Relaxed structures from a DFT study of an adlayer of Cp on Al-terminated Al3Ti(110)

They can include metastable forms and reference structures, such as a clean host or a free molecule. Learned potentials proposed many of the starting structures, and made any amorphous part.

A slab (Al66C25H25Ti18), relaxed in rev-vdW-DF2 with the first 48 atoms held:
134
Lattice="10.842 0 0 -2.7105 12.9145 0 0 0 27.5" pbc="T T F"
Al 1.355 2.152 6
Al 4.066 2.152 6
Al 6.776 2.152 6
Al 9.487 2.152 6
Al -1.355 6.457 6
Al 1.355 6.457 6
Al 4.066 6.457 6
Al 6.776 6.457 6
Al -1.355 10.762 6
Al 1.355 10.762 6
Al 4.066 10.762 6
Al 6.776 10.762 6
Al 0 0 7.355
Ti 2.711 0 7.355
Al 5.421 0 7.355
Ti 8.132 0 7.355
Ti 0 4.305 7.355
Al 2.71 4.305 7.355
Ti 5.421 4.305 7.355
Al 8.132 4.305 7.355
Al 0 8.61 7.355
Ti 2.711 8.61 7.355
Al 5.421 8.61 7.355
Ti 8.131 8.61 7.355
Al 1.355 2.152 8.71
Al 4.066 2.152 8.71
Al 6.776 2.152 8.71
Al 9.487 2.152 8.71
Al -1.355 6.457 8.71
Al 1.355 6.457 8.71
Al 4.066 6.457 8.71
Al 6.776 6.457 8.71
Al -1.355 10.762 8.71
Al 1.355 10.762 8.71
Al 4.066 10.762 8.71
Al 6.776 10.762 8.71
Ti 0 0 10.066
Al 2.711 0 10.066
Ti 5.421 0 10.066
Al 8.132 0 10.066
Al 0 4.305 10.066
Ti 2.71 4.305 10.066
Al 5.421 4.305 10.066
Ti 8.132 4.305 10.066
Ti 0 8.61 10.066
Al 2.711 8.61 10.066
Ti 5.421 8.61 10.066
Al 8.131 8.61 10.066
Al 4.066 2.146 11.409
Al 6.776 2.147 11.409
Al 1.351 2.154 11.386
Al 9.492 2.157 11.382
Al -1.348 6.477 11.395
Al 1.357 6.472 11.4
Al 4.063 6.464 11.384
Al 6.772 6.467 11.4
Al -1.349 10.761 11.39
Al 1.36 10.755 11.378
Al 4.062 10.757 11.385
Al 6.771 10.763 11.374
Ti 2.703 0.016 12.733
Ti 8.143 0.024 12.723
Ti -0.001 4.313 12.734
Ti 5.423 4.268 12.741
Ti 8.137 8.608 12.747
Al 5.422 0.054 12.902
Ti 2.714 8.626 12.855
Al -2.707 12.899 12.938
Al 2.719 4.316 12.979
Al 8.123 4.338 13.002
Al -0.011 8.601 12.96
Al 5.436 8.618 12.982
Al 1.345 2.151 14.019
Al 9.503 2.16 14.01
Al 1.303 10.856 14.026
Al 4.113 10.891 14.038
Al -1.349 6.436 14.142
Al 1.327 6.386 14.149
Al 4.083 6.438 14.096
Al 6.804 6.507 14.126
Al -1.376 10.813 14.123
Al 6.787 10.818 14.077
Al 4.054 2.176 14.186
Al 6.795 2.185 14.186
H 2.811 8.501 15.066
C 2.734 9.52 15.527
H 4.173 0.445 16.026
H 6.816 0.524 16.063
H 4.108 5.118 16.125
H 6.675 5.069 16.055
H 0.571 9.528 16.064
C 1.534 10.026 16.147
C 4.738 1.351 16.243
C 6.149 6.015 16.218
H 4.852 9.771 16.172
C 3.843 10.175 16.18
C 6.193 1.399 16.252
C 4.683 6.037 16.269
C 7.462 10.589 16.321
C -1.925 10.726 16.321
C 0.804 6.612 16.371
C -0.645 6.713 16.391
H 6.952 9.627 16.403
H -1.191 7.652 16.492
H 1.456 7.466 16.553
H -1.271 9.887 16.565
C 6.926 11.859 16.636
C 1.122 5.253 16.666
C 9.692 5.421 16.683
C -1.647 12.084 16.668
H 5.868 12.101 16.705
C -0.068 4.531 16.816
H 2.127 4.844 16.75
H 8.642 5.157 16.795
H -0.653 12.521 16.752
C 7.989 12.773 16.814
H 10.591 0.924 17.013
C 4.284 2.431 17.046
H -0.145 3.459 16.992
C 6.564 2.505 17.065
C 6.599 7.046 17.087
H 3.238 2.666 17.247
C 4.321 7.071 17.167
C 1.92 10.945 17.162
C 3.308 11.036 17.18
H 7.589 2.811 17.279
H 7.639 7.293 17.292
C 5.399 3.138 17.53
H 3.308 7.339 17.459
C 5.487 7.702 17.633
H 1.238 11.48 17.822
H 3.891 11.653 17.862
H 5.366 4.04 18.138
H 5.519 8.558 18.306

A slab (Al66C25H25Ti18), relaxed in rev-vdW-DF2 with the first 48 atoms held:
134
Lattice="10.842 0 0 -2.7105 12.9145 0 0 0 27.5" pbc="T T F"
Al 1.355 2.152 6
Al 4.066 2.152 6
Al 6.776 2.152 6
Al 9.487 2.152 6
Al -1.355 6.457 6
Al 1.355 6.457 6
Al 4.066 6.457 6
Al 6.776 6.457 6
Al -1.355 10.762 6
Al 1.355 10.762 6
Al 4.066 10.762 6
Al 6.776 10.762 6
Al 0 0 7.355
Ti 2.711 0 7.355
Al 5.421 0 7.355
Ti 8.132 0 7.355
Ti 0 4.305 7.355
Al 2.71 4.305 7.355
Ti 5.421 4.305 7.355
Al 8.132 4.305 7.355
Al 0 8.61 7.355
Ti 2.711 8.61 7.355
Al 5.421 8.61 7.355
Ti 8.131 8.61 7.355
Al 1.355 2.152 8.71
Al 4.066 2.152 8.71
Al 6.776 2.152 8.71
Al 9.487 2.152 8.71
Al -1.355 6.457 8.71
Al 1.355 6.457 8.71
Al 4.066 6.457 8.71
Al 6.776 6.457 8.71
Al -1.355 10.762 8.71
Al 1.355 10.762 8.71
Al 4.066 10.762 8.71
Al 6.776 10.762 8.71
Ti 0 0 10.066
Al 2.711 0 10.066
Ti 5.421 0 10.066
Al 8.132 0 10.066
Al 0 4.305 10.066
Ti 2.71 4.305 10.066
Al 5.421 4.305 10.066
Ti 8.132 4.305 10.066
Ti 0 8.61 10.066
Al 2.711 8.61 10.066
Ti 5.421 8.61 10.066
Al 8.131 8.61 10.066
Al 1.351 2.149 11.391
Al 4.074 2.154 11.407
Al 6.777 2.155 11.407
Al 9.493 2.153 11.396
Al 1.361 6.466 11.392
Al 4.061 6.465 11.39
Al 6.776 6.458 11.4
Al 9.484 6.459 11.401
Al -1.349 10.764 11.391
Al 1.352 10.768 11.393
Al 4.065 10.77 11.402
Al 6.767 10.769 11.403
Ti 2.713 0.017 12.738
Ti 0.01 4.347 12.738
Ti 2.705 8.652 12.738
Ti 8.129 8.657 12.73
Ti 8.132 0.018 12.762
Ti 5.418 4.328 12.759
Al -0.004 8.698 12.916
Al 5.42 8.699 12.905
Al 0.002 0.074 12.956
Al 5.419 0.08 12.953
Al 2.713 4.34 12.993
Al 8.135 4.397 12.952
Al 1.363 6.505 14.034
Al 4.049 6.511 14.024
Al 1.363 2.237 14.115
Al 9.494 2.248 14.14
Al -1.337 6.587 14.14
Al 6.754 6.581 14.14
Al -1.354 10.857 14.142
Al 4.079 2.245 14.173
Al 6.793 2.214 14.178
Al 1.344 10.841 14.151
Al 4.056 10.831 14.176
Al 6.765 10.838 14.187
H 5.373 8.614 15.685
H 5.418 0.125 15.813
H 9.4 5.068 15.95
H 6.769 5.072 15.99
H 1.222 9.19 16.146
H -1.405 9.297 16.079
C 5.375 9.619 16.096
H 9.622 0.802 16.217
H 1.413 0.853 16.17
C 5.442 1.154 16.158
C 0.813 1.764 16.222
C 7.362 5.964 16.204
C 8.823 5.968 16.169
C -0.79 10.187 16.224
C 10.2 1.724 16.289
C 0.663 10.116 16.299
C 4.298 1.968 16.418
H 3.301 1.551 16.516
H 3.232 9.9 16.545
H 7.516 9.93 16.539
C 4.222 10.344 16.493
C 6.527 10.37 16.463
C 6.597 1.871 16.557
H 7.582 1.422 16.655
C 1.215 2.996 16.816
C 9.786 2.918 16.93
H 2.232 3.358 16.917
C -1.181 11.347 16.953
C 4.772 3.161 17.063
C 6.972 6.967 17.126
C 9.251 6.984 17.062
C 1.087 11.226 17.074
H -2.199 11.694 17.099
C 6.152 3.091 17.161
H 8.761 3.197 17.152
C 0.077 3.7 17.217
C 4.676 11.507 17.2
C 6.061 11.52 17.185
H -0.553 7.252 17.263
H 4.158 3.989 17.414
H 5.946 7.207 17.4
H 2.106 11.455 17.361
C -0.034 11.985 17.441
H 6.787 3.833 17.637
C 8.122 7.604 17.622
H 0.071 4.689 17.668
H 4.047 12.257 17.672
H 6.686 12.268 17.668
H -0.014 12.906 18.021
H 8.135 8.441 18.319

A slab (Al66C25H25Ti18), relaxed in rev-vdW-DF2 with the first 48 atoms held:
134
Lattice="10.842 0 0 -2.7105 12.9145 0 0 0 27.5" pbc="T T F"
Al 1.355 2.152 6
Al 4.066 2.152 6
Al 6.776 2.152 6
Al 9.487 2.152 6
Al -1.355 6.457 6
Al 1.355 6.457 6
Al 4.066 6.457 6
Al 6.776 6.457 6
Al -1.355 10.762 6
Al 1.355 10.762 6
Al 4.066 10.762 6
Al 6.776 10.762 6
Al 0 0 7.355
Ti 2.711 0 7.355
Al 5.421 0 7.355
Ti 8.132 0 7.355
Ti 0 4.305 7.355
Al 2.71 4.305 7.355
Ti 5.421 4.305 7.355
Al 8.132 4.305 7.355
Al 0 8.61 7.355
Ti 2.711 8.61 7.355
Al 5.421 8.61 7.355
Ti 8.131 8.61 7.355
Al 1.355 2.152 8.71
Al 4.066 2.152 8.71
Al 6.776 2.152 8.71
Al 9.487 2.152 8.71
Al -1.355 6.457 8.71
Al 1.355 6.457 8.71
Al 4.066 6.457 8.71
Al 6.776 6.457 8.71
Al -1.355 10.762 8.71
Al 1.355 10.762 8.71
Al 4.066 10.762 8.71
Al 6.776 10.762 8.71
Ti 0 0 10.066
Al 2.711 0 10.066
Ti 5.421 0 10.066
Al 8.132 0 10.066
Al 0 4.305 10.066
Ti 2.71 4.305 10.066
Al 5.421 4.305 10.066
Ti 8.132 4.305 10.066
Ti 0 8.61 10.066
Al 2.711 8.61 10.066
Ti 5.421 8.61 10.066
Al 8.131 8.61 10.066
Al 1.364 2.149 11.389
Al 4.059 2.148 11.388
Al 6.772 2.159 11.384
Al 9.492 2.16 11.38
Al 1.36 6.454 11.405
Al 4.063 6.455 11.406
Al 6.785 6.466 11.378
Al 9.482 6.463 11.377
Al -1.35 10.763 11.413
Al 1.347 10.761 11.416
Al 4.063 10.762 11.4
Al 6.779 10.768 11.402
Ti -0.004 4.344 12.723
Ti 5.434 4.348 12.722
Ti 2.712 8.599 12.746
Ti 8.127 8.619 12.732
Ti 8.132 0 12.769
Ti 2.706 0.004 12.902
Al 8.136 4.318 12.907
Al 2.715 4.357 12.892
Al 0.004 8.651 12.887
Al 5.415 8.669 12.919
Al 5.436 0.035 13.03
Al 10.824 0.03 13.035
Al 1.309 2.285 14.042
Al 4.122 2.287 14.038
Al -1.359 6.488 14.006
Al 6.792 6.493 14.008
Al 9.476 2.245 14.087
Al 6.798 2.251 14.098
Al 1.355 6.507 14.172
Al 4.082 6.518 14.17
Al -1.387 10.695 14.183
Al 1.366 10.708 14.186
Al 4.064 10.79 14.151
Al 6.765 10.787 14.167
H -0.025 12.823 15.049
C 2.703 0.963 15.459
H -0.086 8.524 15.689
H 4.061 4.745 15.963
H 4.844 1 16.066
H 0.576 1.066 16.119
C 1.561 1.529 16.148
C 3.878 1.502 16.116
H 1.418 4.79 16.054
H 4.071 9.26 16.149
C -0.07 9.526 16.108
C 3.489 5.644 16.193
H 6.697 9.236 16.197
C 8.855 2.24 16.294
C 7.391 2.281 16.296
C 2.037 5.665 16.255
C 4.662 10.169 16.263
C 6.117 10.156 16.294
H 9.411 1.315 16.452
H 6.787 1.393 16.492
H 2.086 9.809 16.522
C 1.099 10.262 16.472
C 9.301 3.542 16.629
C 7.023 3.609 16.638
H 8.637 9.827 16.602
C -1.207 10.252 16.55
H -0.5 3.852 16.701
H 6.002 3.978 16.721
C 8.184 4.38 16.801
C 4.247 11.357 16.924
H 8.215 5.447 17.018
C 3.952 6.741 16.969
C 6.523 11.336 16.979
C 1.672 6.765 17.071
H 4.998 7.003 17.132
H 3.218 11.667 17.08
C 3.439 2.345 17.179
C 2.05 2.362 17.197
C 0.656 11.389 17.24
H 7.547 11.629 17.188
H 0.653 7.05 17.33
C -0.729 11.386 17.282
C 5.383 12.067 17.339
C 2.84 7.432 17.482
H 1.288 12.145 17.701
H -1.339 12.138 17.779
H 8.09 0.104 17.863
H 1.432 2.915 17.903
H 4.09 2.883 17.866
H 2.877 8.331 18.094

A slab (Al66C25H25Ti18), relaxed in rev-vdW-DF2 with the first 48 atoms held:
134
Lattice="10.842 0 0 -2.7105 12.9145 0 0 0 27.5" pbc="T T F"
Al 1.355 2.152 6
Al 4.066 2.152 6
Al 6.776 2.152 6
Al 9.487 2.152 6
Al -1.355 6.457 6
Al 1.355 6.457 6
Al 4.066 6.457 6
Al 6.776 6.457 6
Al -1.355 10.762 6
Al 1.355 10.762 6
Al 4.066 10.762 6
Al 6.776 10.762 6
Al 0 0 7.355
Ti 2.711 0 7.355
Al 5.421 0 7.355
Ti 8.132 0 7.355
Ti 0 4.305 7.355
Al 2.71 4.305 7.355
Ti 5.421 4.305 7.355
Al 8.132 4.305 7.355
Al 0 8.61 7.355
Ti 2.711 8.61 7.355
Al 5.421 8.61 7.355
Ti 8.131 8.61 7.355
Al 1.355 2.152 8.71
Al 4.066 2.152 8.71
Al 6.776 2.152 8.71
Al 9.487 2.152 8.71
Al -1.355 6.457 8.71
Al 1.355 6.457 8.71
Al 4.066 6.457 8.71
Al 6.776 6.457 8.71
Al -1.355 10.762 8.71
Al 1.355 10.762 8.71
Al 4.066 10.762 8.71
Al 6.776 10.762 8.71
Ti 0 0 10.066
Al 2.711 0 10.066
Ti 5.421 0 10.066
Al 8.132 0 10.066
Al 0 4.305 10.066
Ti 2.71 4.305 10.066
Al 5.421 4.305 10.066
Ti 8.132 4.305 10.066
Ti 0 8.61 10.066
Al 2.711 8.61 10.066
Ti 5.421 8.61 10.066
Al 8.131 8.61 10.066
Al 4.069 2.148 11.391
Al 1.346 2.155 11.406
Al 6.769 2.154 11.396
Al 9.485 2.154 11.407
Al -1.356 6.458 11.401
Al 1.363 6.468 11.388
Al 4.063 6.464 11.393
Al 6.779 6.46 11.4
Al -1.35 10.764 11.388
Al 1.352 10.768 11.395
Al 4.065 10.772 11.405
Al 6.768 10.768 11.404
Ti 2.705 0.019 12.736
Ti 5.414 4.342 12.738
Ti 2.711 8.655 12.74
Ti 8.135 8.654 12.729
Ti 8.119 0.016 12.764
Ti 0.006 4.333 12.759
Al -0.007 0.085 12.947
Al 0.001 8.701 12.915
Al 5.426 8.698 12.909
Al 5.411 0.067 12.96
Al 2.712 4.341 12.992
Al 8.131 4.398 12.953
Al 1.385 6.513 14.022
Al 4.07 6.505 14.033
Al 4.053 2.233 14.115
Al 6.76 2.241 14.14
Al -1.316 6.591 14.137
Al 6.777 6.577 14.145
Al -1.357 10.856 14.133
Al 1.337 2.25 14.169
Al 9.461 2.223 14.178
Al 4.059 10.818 14.189
Al 6.766 10.837 14.183
Al 1.344 10.853 14.155
H 5.365 8.594 15.708
H -0.022 0.143 15.786
H 6.986 5.051 15.977
H 9.621 5.089 15.976
C -0.044 1.167 16.144
H -1.299 9.269 16.093
H 1.327 9.271 16.111
C 5.379 9.601 16.115
H 6.606 0.791 16.245
H 3.974 0.86 16.186
C 4.58 1.767 16.222
C 7.561 5.947 16.214
C 9.021 5.981 16.175
C 0.743 10.185 16.244
C 6.033 1.718 16.3
C -0.715 10.174 16.258
C 1.099 1.974 16.426
C 6.543 10.354 16.448
H 2.097 1.557 16.523
C 9.64 1.882 16.542
H 7.532 9.908 16.506
C 4.239 10.332 16.53
H 8.655 1.432 16.632
H 3.247 9.897 16.606
C 4.184 3.023 16.771
H 3.169 3.397 16.85
C 6.454 2.928 16.904
C -1.128 11.287 17.029
C 1.145 11.322 17.005
C 0.623 3.159 17.081
H 7.479 3.2 17.131
C -1.414 7.009 17.069
C 7.149 6.952 17.119
C 10.083 3.093 17.166
C 5.325 3.73 17.155
C 4.711 11.5 17.217
C 6.096 11.512 17.168
H 2.165 11.63 17.203
H -0.381 7.288 17.277
H -2.152 11.549 17.272
H 6.118 7.188 17.378
H 1.237 3.979 17.451
C 0.005 11.999 17.453
H 9.445 3.832 17.643
H 5.337 4.735 17.571
C 8.287 7.612 17.618
H 6.73 12.28 17.605
H 4.095 12.242 17.72
H -0.002 12.912 18.044
H 8.282 8.455 18.307

A slab (Al66C30H30Ti18), relaxed in rev-vdW-DF2 with the first 48 atoms held:
144
Lattice="10.842 0 0 -2.7105 12.9145 0 0 0 27.5" pbc="T T F"
Al 1.355 2.152 6
Al 4.066 2.152 6
Al 6.776 2.152 6
Al 9.487 2.152 6
Al -1.355 6.457 6
Al 1.355 6.457 6
Al 4.066 6.457 6
Al 6.776 6.457 6
Al -1.355 10.762 6
Al 1.355 10.762 6
Al 4.066 10.762 6
Al 6.776 10.762 6
Al 0 0 7.355
Ti 2.711 0 7.355
Al 5.421 0 7.355
Ti 8.132 0 7.355
Ti 0 4.305 7.355
Al 2.71 4.305 7.355
Ti 5.421 4.305 7.355
Al 8.132 4.305 7.355
Al 0 8.61 7.355
Ti 2.711 8.61 7.355
Al 5.421 8.61 7.355
Ti 8.131 8.61 7.355
Al 1.355 2.152 8.71
Al 4.066 2.152 8.71
Al 6.776 2.152 8.71
Al 9.487 2.152 8.71
Al -1.355 6.457 8.71
Al 1.355 6.457 8.71
Al 4.066 6.457 8.71
Al 6.776 6.457 8.71
Al -1.355 10.762 8.71
Al 1.355 10.762 8.71
Al 4.066 10.762 8.71
Al 6.776 10.762 8.71
Ti 0 0 10.066
Al 2.711 0 10.066
Ti 5.421 0 10.066
Al 8.132 0 10.066
Al 0 4.305 10.066
Ti 2.71 4.305 10.066
Al 5.421 4.305 10.066
Ti 8.132 4.305 10.066
Ti 0 8.61 10.066
Al 2.711 8.61 10.066
Ti 5.421 8.61 10.066
Al 8.131 8.61 10.066
Al 1.35 2.16 11.397
Al 4.073 2.157 11.388
Al 6.772 2.157 11.39
Al 9.491 2.161 11.402
Al 1.359 6.466 11.402
Al 4.06 6.465 11.397
Al 6.783 6.462 11.388
Al 9.482 6.462 11.389
Al -1.348 10.767 11.388
Al 1.351 10.767 11.39
Al 4.07 10.771 11.402
Al 6.771 10.769 11.397
Ti 8.13 0.035 12.749
Ti 2.712 0.051 12.727
Ti -0.002 4.34 12.749
Ti 5.422 4.356 12.727
Ti 2.709 8.645 12.749
Ti 8.133 8.661 12.727
Al 0.001 0.105 12.93
Al 5.42 0.101 12.944
Al 2.712 4.409 12.93
Al 8.13 4.406 12.944
Al -0.001 8.711 12.944
Al 5.422 8.714 12.93
Al 4.068 2.27 14.132
Al 6.775 2.277 14.128
Al -1.356 6.582 14.127
Al 6.778 6.575 14.132
Al -1.353 10.88 14.132
Al 1.354 10.886 14.128
Al 1.355 2.264 14.158
Al 9.485 2.258 14.172
Al 1.353 6.563 14.173
Al 4.065 6.568 14.158
Al 4.064 10.868 14.173
Al 6.776 10.873 14.158
H -0.012 0.102 15.677
H 2.702 4.407 15.677
H 5.408 8.712 15.677
H 6.757 0.762 16.032
H 9.465 5.066 16.03
H 1.335 9.372 16.032
H 4.14 0.724 16.083
C -0.007 1.112 16.073
H 6.848 5.031 16.085
C 2.706 5.417 16.074
H -1.282 9.334 16.083
C 5.414 9.722 16.073
C 6.171 1.668 16.211
C 8.88 5.972 16.211
C 0.749 10.277 16.211
C 4.71 1.639 16.256
C 7.419 5.945 16.256
C -0.712 10.249 16.256
H 2.14 1.404 16.497
H 8.698 1.407 16.547
C 1.151 1.848 16.451
C 9.687 1.848 16.477
H 0.568 5.709 16.544
H 4.852 5.712 16.499
C 1.556 6.152 16.475
C 3.862 6.154 16.454
H 3.276 10.016 16.546
H 7.56 10.014 16.498
C 4.265 10.458 16.477
C 6.571 10.458 16.452
C 6.58 2.749 17.042
C 9.291 7.052 17.041
C 1.158 11.358 17.042
C 4.309 2.694 17.114
C 7.02 7.002 17.114
C -1.113 11.305 17.113
C 0.7 2.993 17.186
C 10.156 2.993 17.203
H 7.602 3.055 17.236
C 2.023 7.297 17.202
C 3.409 7.298 17.187
H -0.529 7.357 17.235
C 4.733 11.602 17.203
C 6.119 11.603 17.186
H 2.18 11.664 17.237
H 3.29 2.941 17.392
H 6.001 7.25 17.392
H -2.132 11.552 17.391
C 5.446 3.382 17.561
C 8.158 7.688 17.56
C 0.024 11.992 17.561
H 1.332 3.742 17.655
H 9.535 3.732 17.705
H 1.401 8.035 17.703
H 4.04 8.048 17.657
H 4.112 12.341 17.705
H 6.751 12.352 17.656
H 5.447 4.259 18.206
H 8.161 8.565 18.205
H 0.026 12.87 18.206

A slab (Al66C30H30Ti18), relaxed in rev-vdW-DF2 with the first 48 atoms held:
144
Lattice="10.842 0 0 -2.7105 12.9145 0 0 0 27.5" pbc="T T F"
Al 1.355 2.152 6
Al 4.066 2.152 6
Al 6.776 2.152 6
Al 9.487 2.152 6
Al -1.355 6.457 6
Al 1.355 6.457 6
Al 4.066 6.457 6
Al 6.776 6.457 6
Al -1.355 10.762 6
Al 1.355 10.762 6
Al 4.066 10.762 6
Al 6.776 10.762 6
Al 0 0 7.355
Ti 2.711 0 7.355
Al 5.421 0 7.355
Ti 8.132 0 7.355
Ti 0 4.305 7.355
Al 2.71 4.305 7.355
Ti 5.421 4.305 7.355
Al 8.132 4.305 7.355
Al 0 8.61 7.355
Ti 2.711 8.61 7.355
Al 5.421 8.61 7.355
Ti 8.131 8.61 7.355
Al 1.355 2.152 8.71
Al 4.066 2.152 8.71
Al 6.776 2.152 8.71
Al 9.487 2.152 8.71
Al -1.355 6.457 8.71
Al 1.355 6.457 8.71
Al 4.066 6.457 8.71
Al 6.776 6.457 8.71
Al -1.355 10.762 8.71
Al 1.355 10.762 8.71
Al 4.066 10.762 8.71
Al 6.776 10.762 8.71
Ti 0 0 10.066
Al 2.711 0 10.066
Ti 5.421 0 10.066
Al 8.132 0 10.066
Al 0 4.305 10.066
Ti 2.71 4.305 10.066
Al 5.421 4.305 10.066
Ti 8.132 4.305 10.066
Ti 0 8.61 10.066
Al 2.711 8.61 10.066
Ti 5.421 8.61 10.066
Al 8.131 8.61 10.066
Al 1.353 2.159 11.385
Al 4.064 2.155 11.374
Al 6.766 2.16 11.374
Al 9.487 2.163 11.381
Al 1.355 6.468 11.381
Al 4.063 6.464 11.385
Al 6.775 6.46 11.374
Al 9.477 6.465 11.374
Al -1.357 10.764 11.374
Al 1.345 10.77 11.374
Al 4.066 10.773 11.38
Al 6.774 10.769 11.385
Ti 8.118 0.012 12.706
Ti -0.013 4.317 12.706
Ti 2.697 8.622 12.706
Ti 2.707 0.007 12.8
Ti 5.418 4.312 12.799
Ti 8.128 8.617 12.799
Al 5.417 0.009 12.963
Al 10.828 0.036 12.983
Al 2.696 4.341 12.983
Al 8.128 4.313 12.963
Al -0.003 8.618 12.963
Al 5.407 8.645 12.983
Al 6.791 2.147 14.088
Al 1.3 2.245 14.073
Al 4.073 2.199 14.053
Al 9.48 2.207 14.094
Al -1.341 6.452 14.087
Al 1.348 6.512 14.095
Al 4.01 6.55 14.073
Al 6.783 6.503 14.053
Al -1.348 10.808 14.053
Al 1.37 10.756 14.089
Al 4.059 10.817 14.093
Al 6.721 10.855 14.073
H 5.387 4.26 15.407
H 8.096 8.565 15.406
H -0.034 12.869 15.406
C 2.679 0.967 15.835
C 5.389 5.273 15.835
C 8.099 9.577 15.835
H 9.413 0.728 16.018
H 1.282 5.032 16.018
H 3.993 9.339 16.016
H 6.82 0.698 16.079
H 9.53 5.002 16.076
H 1.4 9.305 16.08
C 7.378 1.624 16.244
C 8.843 1.641 16.217
C -0.754 5.928 16.243
C 0.711 5.945 16.218
C 1.957 10.232 16.244
C 3.422 10.251 16.217
H 4.828 1.225 16.311
C 1.531 1.672 16.306
C 3.843 1.683 16.262
H 7.537 5.531 16.312
C 4.241 5.978 16.305
C 6.553 5.989 16.262
H -0.594 9.833 16.311
C -1.578 10.292 16.262
C 6.952 10.283 16.305
H 0.538 1.234 16.352
H 3.248 5.54 16.352
H 5.958 9.846 16.352
C 6.979 2.651 17.138
C 9.253 2.682 17.09
C 2.002 2.778 17.081
C 3.39 2.784 17.055
C -1.154 6.954 17.137
C 1.121 6.984 17.092
C 4.712 7.085 17.08
C 6.099 7.09 17.055
C 1.557 11.258 17.139
C 3.832 11.292 17.09
C -2.031 11.393 17.055
C 7.424 11.389 17.081
H -0.563 2.97 17.298
H 2.146 7.271 17.303
H 4.857 11.58 17.298
H 5.957 2.9 17.404
H 8.666 7.203 17.402
H 0.535 11.506 17.406
C 8.118 3.312 17.619
H 1.386 3.493 17.621
H 4.018 3.513 17.561
C -0.015 7.614 17.621
H 4.095 7.8 17.619
H 6.728 7.819 17.56
C 2.696 11.92 17.62
H -1.401 12.122 17.56
H 6.808 12.104 17.621
H 8.122 4.176 18.282
H -0.012 8.477 18.285
H 2.699 12.784 18.284

A slab (Al66C30H30Ti18), relaxed in rev-vdW-DF2 with the first 48 atoms held:
144
Lattice="10.842 0 0 -2.7105 12.9145 0 0 0 27.5" pbc="T T F"
Al 1.355 2.152 6
Al 4.066 2.152 6
Al 6.776 2.152 6
Al 9.487 2.152 6
Al -1.355 6.457 6
Al 1.355 6.457 6
Al 4.066 6.457 6
Al 6.776 6.457 6
Al -1.355 10.762 6
Al 1.355 10.762 6
Al 4.066 10.762 6
Al 6.776 10.762 6
Al 0 0 7.355
Ti 2.711 0 7.355
Al 5.421 0 7.355
Ti 8.132 0 7.355
Ti 0 4.305 7.355
Al 2.71 4.305 7.355
Ti 5.421 4.305 7.355
Al 8.132 4.305 7.355
Al 0 8.61 7.355
Ti 2.711 8.61 7.355
Al 5.421 8.61 7.355
Ti 8.131 8.61 7.355
Al 1.355 2.152 8.71
Al 4.066 2.152 8.71
Al 6.776 2.152 8.71
Al 9.487 2.152 8.71
Al -1.355 6.457 8.71
Al 1.355 6.457 8.71
Al 4.066 6.457 8.71
Al 6.776 6.457 8.71
Al -1.355 10.762 8.71
Al 1.355 10.762 8.71
Al 4.066 10.762 8.71
Al 6.776 10.762 8.71
Ti 0 0 10.066
Al 2.711 0 10.066
Ti 5.421 0 10.066
Al 8.132 0 10.066
Al 0 4.305 10.066
Ti 2.71 4.305 10.066
Al 5.421 4.305 10.066
Ti 8.132 4.305 10.066
Ti 0 8.61 10.066
Al 2.711 8.61 10.066
Ti 5.421 8.61 10.066
Al 8.131 8.61 10.066
Al 1.353 2.162 11.39
Al 4.071 2.18 11.376
Al 6.767 2.173 11.396
Al 9.48 2.159 11.394
Al 1.364 6.451 11.396
Al 4.066 6.454 11.399
Al 6.772 6.454 11.414
Al 9.471 6.45 11.397
Al -1.353 10.758 11.384
Al 1.349 10.758 11.388
Al 4.07 10.758 11.395
Al 6.77 10.759 11.394
Ti 2.699 0.03 12.711
Ti 8.133 0.005 12.735
Ti 2.706 8.635 12.711
Ti 8.13 8.631 12.736
Ti -0.005 4.332 12.763
Ti 5.415 4.337 12.845
Al -0.006 0.07 12.918
Al 2.697 4.385 12.941
Al 8.13 4.365 12.926
Al 0.001 8.712 12.938
Al 5.413 8.693 12.919
Al 5.416 0.026 12.989
Al 4.01 2.088 14.014
Al 6.824 2.073 14.065
Al 1.326 2.215 14.134
Al 9.497 2.211 14.14
Al -1.349 6.578 14.144
Al 1.346 6.596 14.147
Al 4.054 10.841 14.139
Al 6.772 10.83 14.145
Al -1.367 10.87 14.12
Al 1.342 10.863 14.123
Al 4.036 6.6 14.159
Al 6.798 6.618 14.187
H 5.436 4.436 14.974
C 5.368 3.41 15.445
H 10.691 0.138 15.705
H 8.411 4.569 15.671
H 5.379 8.706 15.757
H 3.179 3.365 15.952
H -1.229 9.336 16.047
C -0.064 1.149 16.09
C 4.163 2.924 16.092
C 8.278 5.545 16.12
H 1.376 9.47 16.092
C 5.385 9.737 16.093
C 6.466 2.837 16.196
H 7.476 3.221 16.192
H 1.376 5.247 16.15
C -0.695 10.267 16.248
C 0.764 10.37 16.199
H 3.986 5.177 16.296
C 1.969 6.157 16.288
H 2.121 1.305 16.386
C 1.162 1.818 16.38
C 3.432 6.111 16.357
C 4.234 10.532 16.358
C 7.048 6.201 16.461
H 3.24 10.11 16.456
C 6.534 10.478 16.467
H 8.682 1.616 16.637
C 9.71 1.961 16.554
H 6.098 5.678 16.564
H -0.47 5.969 16.64
C 9.35 6.325 16.601
H 7.517 10.029 16.57
C 1.118 11.477 17.028
C 4.695 11.743 16.974
C 0.827 2.999 17.12
C 1.567 7.26 17.093
C -1.149 11.296 17.105
C 6.076 11.702 17.056
C 4.542 2.122 17.198
C -0.556 3.09 17.215
C 3.832 7.166 17.213
C 7.415 7.35 17.239
H 2.125 11.841 17.21
C 5.93 2.071 17.26
C 8.796 7.427 17.318
H 0.55 7.598 17.26
H 4.063 12.566 17.291
H -2.177 11.496 17.387
H 4.851 7.373 17.521
H 6.704 12.476 17.485
H 1.542 3.691 17.565
C 2.702 7.88 17.629
C -0.046 12.039 17.554
H 9.73 3.878 17.717
H 6.728 8.048 17.709
H 3.855 1.663 17.903
H -1.487 8.182 17.867
H 6.519 1.584 18.035
H -0.106 12.899 18.217
H 2.7 8.761 18.268
